Relaxed structures from a DFT study of these cases:
- the reaction O-H* + MoCl5 → O-MoCl4* + HCl at a full inhibitor layer of (dimethylamino)trimethylsilane (bound by SiMe3(NMe2) + H* → SiC3H9* + C2H7N; 2.7 per nm²), less one molecule per cell, on amorphous Al2O3 with 7.2 OH per nm²
- MoCl5 adsorbed on a full inhibitor layer of (dimethylamino)trimethylsilane (bound by SiMe3(NMe2) + H* → SiC3H9* + C2H7N; 2.7 per nm²), less one molecule per cell, on amorphous Al2O3 with 7.2 OH per nm²
- the reaction O-[C3H9Si]* + MoCl5 → O-MoCl4* + [C3H9Si]Cl at a full inhibitor layer of (dimethylamino)trimethylsilane (bound by SiMe3(NMe2) + H* → SiC3H9* + C2H7N; 2.7 per nm²), less one molecule per cell, on amorphous Al2O3 with 7.2 OH per nm²
- the reaction O-[C3H9Si]* + MoCl5 → O-MoCl4* + [C3H9Si]Cl at a full inhibitor layer of (dimethylamino)trimethylsilane (bound by SiMe3(NMe2) + H* → SiC3H9* + C2H7N; 2.7 per nm²) on amorphous Al2O3 with 7.2 OH per nm²
- the reaction O-H* + MoCl5 → O-MoCl4* + HCl at a full inhibitor layer of (dimethylamino)trimethylsilane (bound by SiMe3(NMe2) + H* → SiC3H9* + C2H7N; 2.7 per nm²) on amorphous Al2O3 with 7.2 OH per nm²
- MoCl5 adsorbed on a full inhibitor layer of (dimethylamino)trimethylsilane (bound by SiMe3(NMe2) + H* → SiC3H9* + C2H7N; 2.7 per nm²) on amorphous Al2O3 with 7.2 OH per nm²

They can include metastable forms and reference structures, such as a clean host or a free molecule. Learned potentials proposed many of the starting structures, and made any amorphous part.

A slab (Al36C6Cl4H29MoO61Si2, net moment 1 μB), relaxed in r2SCAN+rVV10 with the first 52 atoms held:
139
Lattice="10.3634 0 0 -0.0736 10.699 0 0 0 30" pbc="T T F"
H 0.559 4.656 6
H 9.607 0.713 6.199
H 5.632 10.403 6.731
O 0.467 5.129 6.829
O 9.748 10.666 6.761
H 9.216 6.821 7.071
O 5.081 10.394 7.52
H 5.85 3.325 7.611
H 1.074 0.032 7.696
O 8.667 6.339 7.703
O 9.895 2.857 7.856
O 7.309 9.059 7.923
O 7.394 1.112 8.008
O 5.21 2.731 8.013
O 2.407 3.369 8.13
Al 9.449 4.684 8.081
Al 1.776 5.05 8.104
O 2.843 6.349 8.106
Al 8.641 10.293 8.097
O 1.708 0.529 8.281
Al 1.059 2.227 8.485
Al 5.694 1.061 8.626
O 7.882 4.029 8.639
O 9.609 8.793 8.656
Al 8.473 2.212 8.85
Al 5.698 9.097 8.78
Al 8.071 7.672 8.858
O 3.776 9.044 9.201
Al 3.864 3.176 9.336
O 0.419 4.942 9.326
O 9.387 0.712 9.424
Al 3.141 7.388 9.432
O 4.031 1.361 9.509
O 6.329 7.542 9.528
Al 2.936 10.63 9.5
O 5.972 10.427 9.972
Al 6.879 4.149 10.114
O 0.801 2.328 10.245
O 5.134 4.168 10.174
Al 10.305 8.272 10.16
O 1.593 7.613 10.329
O 9.011 7.104 10.36
O 7.605 2.534 10.503
O 2.728 4.054 10.619
Al 0.226 0.58 10.739
O 4.096 6.629 10.674
Al 0.954 4.024 10.781
O 1.936 10.629 10.955
O 7.274 5.504 11.122
Al 5.875 6.843 11.183
O 9.971 9.604 11.252
Al 4.009 4.947 11.604
Al 5.878 10.121 11.646
Al 8.887 5.923 11.702
O 10.075 4.563 11.955
Al 8.004 1.813 12.096
Al 2.004 7.277 12.078
O 9.73 1.315 12.199
O 6.376 8.453 12.191
O 4.384 10.531 12.539
O 6.879 0.542 12.588
O 2.488 5.654 12.573
O 5.237 5.971 12.611
O 0.315 7.469 12.693
Al 2.542 10.413 12.683
O 4.493 3.602 12.821
Al 10.105 9.162 12.9
O 2.762 8.539 13.062
O 7.59 3.11 13.174
O 2.305 1.445 13.299
O 8.644 5.954 13.503
O 0.895 10.251 13.537
Al 0.367 1.243 13.723
Al 3.506 2.551 13.809
Al 6.012 3.33 13.828
Al 9.728 4.376 13.835
Al 7.096 8.523 13.867
O 8.845 8.629 13.964
Al 5.372 0.216 14.067
Al 2.276 5.393 14.31
Al 5.166 6.145 14.311
O 0.237 2.911 14.36
O 5.046 1.892 14.506
O 0.579 5.561 14.534
Al 9.982 7.082 14.454
H 1.614 3.346 14.844
O 2.584 3.716 14.809
O 6.516 7.152 14.772
O 6.633 9.979 14.807
O 9.396 0.879 14.918
O 6.048 4.727 14.93
O 3.521 6.572 14.859
Al 2.883 8.321 14.893
O 3.874 9.904 14.995
Al 7.663 5.652 15.099
O 1.071 8.08 15.248
O 8.654 4.184 15.328
Al 8.041 10.673 15.716
Al 9.208 2.534 15.772
O 8.884 6.786 15.924
H 3.993 10.158 15.938
H 0.822 8.415 16.121
O 7.584 1.618 16.283
H 8.597 7.616 16.354
O 3.205 8.225 16.84
O 8.633 9.517 16.847
H 7.008 1.821 17.025
H 0.472 5.571 16.981
O 10.096 2.585 17.234
H 0.777 0.575 17.331
H 1.987 4.716 17.357
H 1.413 9.649 17.488
C 1.036 5.068 17.768
Cl 4.832 10.571 17.858
Cl 6.362 7.732 17.973
C 0.753 10.383 17.957
Mo 4.175 8.271 18.27
Si 9.413 9.701 18.301
Si 0.041 3.639 18.439
H 8.226 4.835 18.365
H 9.893 7.258 18.411
H 1.268 5.791 18.551
H 1.246 10.669 18.889
H 8.512 1.168 18.997
C 8.794 4.3 19.133
Cl 3.926 6.134 19.08
C 9.598 8.037 19.118
C 8.52 0.154 19.4
H 1.956 2.39 19.394
H 8.159 3.502 19.527
H 7.415 10.513 19.511
H 8.681 7.704 19.606
C 1.02 2.798 19.786
H 8.971 5.006 19.948
H 0.018 8.092 19.881
H 0.465 1.978 20.246
Cl 3.217 9.031 20.186
H 8.965 0.2 20.397
H 1.276 3.511 20.574

A slab (Al36C6H30O61Si2), relaxed in r2SCAN+rVV10 with the first 52 atoms held:
135
Lattice="10.3634 0 0 -0.0736 10.699 0 0 0 27.5" pbc="T T F"
H 0.559 4.656 6
H 9.607 0.713 6.199
H 5.632 10.403 6.731
O 0.467 5.129 6.829
O 9.748 10.666 6.761
H 9.216 6.821 7.071
O 5.081 10.394 7.52
H 5.85 3.325 7.611
H 1.074 0.032 7.696
O 8.667 6.339 7.703
O 9.895 2.857 7.856
O 7.309 9.059 7.923
O 7.394 1.112 8.008
O 5.21 2.731 8.013
O 2.407 3.369 8.13
Al 9.449 4.684 8.081
Al 1.776 5.05 8.104
O 2.843 6.349 8.106
Al 8.641 10.293 8.097
O 1.708 0.529 8.281
Al 1.059 2.227 8.485
Al 5.694 1.061 8.626
O 7.882 4.029 8.639
O 9.609 8.793 8.656
Al 8.473 2.212 8.85
Al 5.698 9.097 8.78
Al 8.071 7.672 8.858
O 3.776 9.044 9.201
Al 3.864 3.176 9.336
O 0.419 4.942 9.326
O 9.387 0.712 9.424
Al 3.141 7.388 9.432
O 4.031 1.361 9.509
O 6.329 7.542 9.528
Al 2.936 10.63 9.5
O 5.972 10.427 9.972
Al 6.879 4.149 10.114
O 0.801 2.328 10.245
O 5.134 4.168 10.174
Al 10.305 8.272 10.16
O 1.593 7.613 10.329
O 9.011 7.104 10.36
O 7.605 2.534 10.503
O 2.728 4.054 10.619
Al 0.226 0.58 10.739
O 4.096 6.629 10.674
Al 0.954 4.024 10.781
O 1.936 10.629 10.955
O 7.274 5.504 11.122
Al 5.875 6.843 11.183
O 9.971 9.604 11.252
Al 4.009 4.947 11.604
Al 5.878 10.122 11.641
Al 8.893 5.927 11.702
O 10.065 4.551 11.953
Al 8.006 1.817 12.091
Al 1.993 7.276 12.082
O 9.727 1.312 12.204
O 6.368 8.455 12.198
O 4.379 10.544 12.5
O 6.869 0.559 12.58
O 2.479 5.65 12.568
O 5.236 5.975 12.621
O 0.281 7.435 12.668
Al 2.545 10.395 12.687
O 4.495 3.598 12.803
Al 10.098 9.138 12.902
O 2.746 8.53 13.072
O 7.608 3.122 13.176
O 2.298 1.438 13.298
O 8.624 5.928 13.508
O 0.889 10.236 13.526
Al 0.375 1.221 13.717
Al 3.507 2.546 13.788
Al 6.013 3.342 13.807
Al 9.699 4.342 13.825
Al 7.072 8.522 13.878
Al 5.356 0.234 14.039
O 8.823 8.613 13.963
Al 2.26 5.395 14.302
Al 5.143 6.158 14.324
O 0.22 2.885 14.361
Al 9.958 7.045 14.448
O 5.058 1.913 14.497
O 0.557 5.522 14.534
H 1.622 3.336 14.834
O 2.582 3.709 14.793
O 6.502 7.154 14.805
O 6.623 10.004 14.79
O 6.036 4.726 14.928
O 3.499 6.553 14.881
Al 2.851 8.344 14.946
O 3.887 9.999 14.909
O 9.428 0.836 14.951
Al 7.652 5.624 15.091
O 0.988 8.044 15.187
O 8.651 4.155 15.353
Al 8.035 10.663 15.7
Al 9.268 2.514 15.781
O 8.86 6.751 15.94
H 3.904 10.078 15.879
H 0.819 8.374 16.08
O 7.641 1.612 16.324
H 8.539 7.604 16.292
O 3.058 8.601 16.692
O 8.405 9.443 16.859
H 0.964 5.511 17.04
H 7.082 1.869 17.058
O 10.218 2.56 17.217
H 2.925 7.877 17.304
H 2.374 4.484 17.384
C 1.459 4.908 17.807
H 8.655 4.995 18.294
H 0.056 7.646 18.308
Si 0.29 3.57 18.412
Si 8.55 9.249 18.486
H 0.669 9.305 18.479
H 1.744 5.57 18.631
H 7.427 7.035 18.566
H 6.263 8.351 18.754
C 10.268 8.601 18.823
H 8.971 0.964 18.908
C 7.264 8.01 19.031
C 9.13 4.422 19.095
C 8.338 0.185 19.341
H 7.293 0.5 19.252
H 2.016 2.063 19.348
H 8.402 3.703 19.481
C 1.151 2.594 19.754
H 9.368 5.121 19.902
H 0.074 8.422 19.888
H 7.28 7.857 20.113
H 0.488 1.85 20.202
H 8.562 0.121 20.409
H 1.508 3.247 20.555

A slab (Al36C6Cl5H30MoO61Si2, net moment 1 μB), relaxed in r2SCAN+rVV10 with the first 52 atoms held:
141
Lattice="10.3634 0 0 -0.0736 10.699 0 0 0 30" pbc="T T F"
H 0.559 4.656 6
H 9.607 0.713 6.199
H 5.632 10.403 6.731
O 0.467 5.129 6.829
O 9.748 10.666 6.761
H 9.216 6.821 7.071
O 5.081 10.394 7.52
H 5.85 3.325 7.611
H 1.074 0.032 7.696
O 8.667 6.339 7.703
O 9.895 2.857 7.856
O 7.309 9.059 7.923
O 7.394 1.112 8.008
O 5.21 2.731 8.013
O 2.407 3.369 8.13
Al 9.449 4.684 8.081
Al 1.776 5.05 8.104
O 2.843 6.349 8.106
Al 8.641 10.293 8.097
O 1.708 0.529 8.281
Al 1.059 2.227 8.485
Al 5.694 1.061 8.626
O 7.882 4.029 8.639
O 9.609 8.793 8.656
Al 8.473 2.212 8.85
Al 5.698 9.097 8.78
Al 8.071 7.672 8.858
O 3.776 9.044 9.201
Al 3.864 3.176 9.336
O 0.419 4.942 9.326
O 9.387 0.712 9.424
Al 3.141 7.388 9.432
O 4.031 1.361 9.509
O 6.329 7.542 9.528
Al 2.936 10.63 9.5
O 5.972 10.427 9.972
Al 6.879 4.149 10.114
O 0.801 2.328 10.245
O 5.134 4.168 10.174
Al 10.305 8.272 10.16
O 1.593 7.613 10.329
O 9.011 7.104 10.36
O 7.605 2.534 10.503
O 2.728 4.054 10.619
Al 0.226 0.58 10.739
O 4.096 6.629 10.674
Al 0.954 4.024 10.781
O 1.936 10.629 10.955
O 7.274 5.504 11.122
Al 5.875 6.843 11.183
O 9.971 9.604 11.252
Al 4.009 4.947 11.604
Al 5.878 10.119 11.635
Al 8.892 5.93 11.702
O 10.082 4.575 11.96
Al 8.007 1.804 12.09
Al 2.005 7.282 12.089
O 9.723 1.295 12.203
O 6.362 8.448 12.182
O 4.38 10.566 12.477
O 6.881 0.538 12.575
O 2.487 5.648 12.594
O 5.234 5.968 12.618
O 0.3 7.461 12.696
Al 2.552 10.415 12.699
O 4.505 3.572 12.754
Al 10.104 9.165 12.907
O 2.761 8.545 13.065
O 7.608 3.063 13.23
O 2.273 1.495 13.282
O 8.646 5.955 13.508
O 0.903 10.257 13.531
Al 0.383 1.24 13.718
Al 3.515 2.555 13.776
Al 6 3.358 13.794
Al 9.749 4.402 13.842
Al 7.072 8.53 13.852
Al 5.338 0.251 14.021
O 8.82 8.652 13.967
O 0.086 2.872 14.336
Al 2.282 5.439 14.338
Al 5.137 6.171 14.32
O 5.061 1.925 14.489
Al 9.979 7.081 14.466
O 0.585 5.548 14.576
O 6.504 7.166 14.78
O 6.563 9.982 14.771
O 2.886 3.843 14.858
O 6.04 4.744 14.91
O 3.512 6.622 14.878
Al 2.859 8.394 14.947
O 3.772 10.116 14.854
O 9.411 0.777 14.966
Al 7.646 5.673 15.092
O 1.003 8.085 15.206
O 8.633 4.214 15.362
Al 9.069 2.505 15.533
Al 7.979 10.627 15.693
H 2.659 3.56 15.765
H 3.676 10.335 15.797
O 8.872 6.793 15.928
H 0.855 8.376 16.116
O 7.559 1.628 16.195
H 8.569 7.628 16.331
O 3.111 8.657 16.678
H 6.857 1.972 16.752
O 8.236 9.459 16.932
Cl 2.664 1.802 17.188
O 9.987 2.587 17.175
H 6.104 7.247 17.327
H 3.005 7.947 17.311
H 5.225 10.111 17.463
Cl 2.04 4.884 17.725
H 5.461 2.981 17.835
H 6.957 3.963 17.985
H 5.358 4.719 18.04
H 7.513 6.644 18.241
C 6.713 7.389 18.224
Mo 0.869 2.934 18.291
C 5.929 3.835 18.337
Si 7.35 9.146 18.299
C 5.855 10.269 18.343
H 6.202 0.623 18.43
H 6.072 7.199 19.088
H 5.231 10.042 19.212
H 9.31 8.711 19.73
Cl 0.983 1.274 19.842
C 8.435 9.365 19.788
Cl 10.181 4.245 19.858
H 8.792 10.393 19.871
H 3.888 2.125 20.158
Si 5.868 3.593 20.188
H 3.437 3.811 20.472
Cl 7.212 2.068 20.645
C 4.173 3.032 20.698
H 7.896 9.124 20.708
H 7.383 5.46 20.785
H 5.685 5.904 21.027
C 6.414 5.096 21.132
H 4.117 2.82 21.767
H 6.503 4.861 22.195

A slab (Al36C3Cl4H21MoO61Si, net moment 1 μB), relaxed in r2SCAN+rVV10 with the first 52 atoms held:
127
Lattice="10.3634 0 0 -0.0736 10.699 0 0 0 30" pbc="T T F"
H 0.559 4.656 6
H 9.607 0.713 6.199
H 5.632 10.403 6.731
O 0.467 5.129 6.829
O 9.748 10.666 6.761
H 9.216 6.821 7.071
O 5.081 10.394 7.52
H 5.85 3.325 7.611
H 1.074 0.032 7.696
O 8.667 6.339 7.703
O 9.895 2.857 7.856
O 7.309 9.059 7.923
O 7.394 1.112 8.008
O 5.21 2.731 8.013
O 2.407 3.369 8.13
Al 9.449 4.684 8.081
Al 1.776 5.05 8.104
O 2.843 6.349 8.106
Al 8.641 10.293 8.097
O 1.708 0.529 8.281
Al 1.059 2.227 8.485
Al 5.694 1.061 8.626
O 7.882 4.029 8.639
O 9.609 8.793 8.656
Al 8.473 2.212 8.85
Al 5.698 9.097 8.78
Al 8.071 7.672 8.858
O 3.776 9.044 9.201
Al 3.864 3.176 9.336
O 0.419 4.942 9.326
O 9.387 0.712 9.424
Al 3.141 7.388 9.432
O 4.031 1.361 9.509
O 6.329 7.542 9.528
Al 2.936 10.63 9.5
O 5.972 10.427 9.972
Al 6.879 4.149 10.114
O 0.801 2.328 10.245
O 5.134 4.168 10.174
Al 10.305 8.272 10.16
O 1.593 7.613 10.329
O 9.011 7.104 10.36
O 7.605 2.534 10.503
O 2.728 4.054 10.619
Al 0.226 0.58 10.739
O 4.096 6.629 10.674
Al 0.954 4.024 10.781
O 1.936 10.629 10.955
O 7.274 5.504 11.122
Al 5.875 6.843 11.183
O 9.971 9.604 11.252
Al 4.009 4.947 11.604
Al 5.876 10.117 11.636
Al 8.894 5.932 11.701
O 10.08 4.574 11.958
Al 8.009 1.802 12.089
Al 2.001 7.279 12.09
O 9.726 1.3 12.196
O 6.361 8.447 12.185
O 4.381 10.563 12.481
O 6.883 0.534 12.578
O 2.487 5.646 12.597
O 5.233 5.969 12.622
O 4.513 3.566 12.743
O 0.294 7.453 12.69
Al 2.552 10.412 12.693
Al 10.106 9.158 12.907
O 2.752 8.547 13.064
O 7.611 3.064 13.228
O 2.279 1.49 13.281
O 8.64 5.947 13.508
O 0.902 10.258 13.528
Al 0.388 1.245 13.707
Al 3.523 2.553 13.766
Al 6.002 3.358 13.788
Al 9.746 4.398 13.837
Al 7.068 8.523 13.857
Al 5.349 0.245 14.025
O 8.818 8.642 13.961
O 0.099 2.876 14.333
Al 2.278 5.437 14.344
Al 5.131 6.172 14.326
O 5.068 1.922 14.484
Al 9.97 7.075 14.468
O 0.578 5.546 14.571
O 2.896 3.844 14.849
O 6.501 7.162 14.791
O 6.584 9.982 14.783
O 9.408 0.789 14.939
O 6.035 4.739 14.912
O 3.505 6.628 14.882
Al 2.85 8.395 14.949
O 3.816 10.089 14.867
Al 7.643 5.662 15.087
O 0.989 8.082 15.201
O 8.632 4.203 15.364
Al 9.085 2.501 15.538
Al 8.009 10.612 15.682
H 2.694 3.527 15.756
H 3.758 10.246 15.827
O 8.856 6.783 15.932
H 0.827 8.401 16.1
O 7.589 1.6 16.24
H 8.537 7.63 16.303
O 3.07 8.697 16.679
H 6.884 1.924 16.802
O 8.379 9.433 16.87
O 10.034 2.558 17.16
Cl 2.711 2.029 17.265
H 2.896 8.035 17.348
Cl 1.899 5.112 17.659
Mo 0.834 3.146 18.272
H 0.311 7.888 18.331
H 0.724 9.619 18.259
Si 8.629 9.25 18.492
H 7.951 6.869 18.614
C 0.077 8.878 18.74
H 6.55 7.941 18.797
H 8.687 0.99 19.001
C 7.602 7.803 19.062
H 7.092 0.267 19.251
C 8.167 0.105 19.374
Cl 9.851 4.447 19.61
H 0.347 8.853 19.798
Cl 1.163 1.749 20.034
H 7.657 7.678 20.147
H 8.365 0.042 20.446
